Computed properties of Sc4Co2Sn5 (C2/m)

Sc4Co2Sn5 was modelled from Y4Co2Sn5 (C2/m; itself a constructed crystal) by replacing Y by Sc.

Our DFT code relaxed the cell in r2SCAN, with our DFT code's soft PAW datasets, plane waves to 500 eV, Gaussian smearing of 0.1 eV. That geometry also served for the hybrid HSE06 (our DFT code). A copy was also relaxed with PBEsol (our DFT code) and the machine-learned potential MACE-MPA-0.

Computing times, on virtual CPUs of a shared AMD EPYC server
Method | k-points | One run
r2SCAN (our DFT code) | 7×7×7 | 1.7 min on 2 CPUs
r2SCAN (GPAW) | 7×7×7 | not given
PBEsol (our DFT code) | 7×7×7 | 91 s on 2 CPUs
r2SCAN (our DFT code, second run) | 7×7×7 | 83 s on 2 CPUs
HSE06 (our DFT code) | 7×7×7 | 71 s on 16 CPUs
HSE12s (our DFT code) | 7×7×7 | 2.3 min on 16 CPUs
MACE-MPA-0 | n/a | under 1 s on 1 CPU
PBEsol+DMFT (w2dynamics) | 8×8×8 | not given
One run is the wall time to compute the 11-atom cell from scratch, at fixed geometry with those k-points, plus any analysis of its bands, orbitals and charges, which differs between methods. DMFT's k-points and times are for primitive cells, which can have fewer atoms, and one run covers its bands and all the iterations of its loop.

The properties listed below are for a state with no moment on Co. HSE06 tends to make a metal's bands too wide and its moments too large, so a GGA is often nearer to measurement. The density of states is a broadened average over interpolated bands, and can be 20% or more from the value at the Fermi level itself.

Monoclinic, C2/m (No. 12), with a = 13.427 Å, b = 4.210 Å, c = 10.207 Å, β = 127.4°
Co 4i (0.2310, 0, 0.1544)
Sc 4i (0.0779, 0, 0.7152), 4i (0.6768, 0, 0.2857)
Sn 2a (0, 0, 0), 4i (0.3552, 0, 0.0361), 4i (0.3757, 0, 0.4671)

Property | r2SCAN | HSE06 | PBEsol | MACE-MPA-0
Formation energy (eV/atom) | −0.472 | n/a | −0.546 | −0.487
Volume per atom (Å³) | 20.85 | n/a | 20.33 | 21.14
Bulk modulus (GPa) | n/a | n/a | n/a | 71
Density of states within 0.4 eV of E_F (states/eV per atom) | 0.58 | 0.41 | 0.65 | n/a
Highest phonon at Γ (cm⁻¹) | n/a | n/a | 277 | 245

It has no band gap in r2SCAN, and the states at the Fermi level are mainly Sc d and Co d. It has none in HSE06 or HSE12s either. Dynamical mean-field theory (PBEsol+DMFT in w2dynamics; U = 7.3 eV and J = 0.88 eV on Co d) describes the paramagnet at 600 K. Such results depend on U and J. The paramagnet is a Fermi liquid. It has a mass enhancement of 1.2 and no large unscreened d moment.

At 0 K, PBEsol finds no imaginary vibration at the zone centre.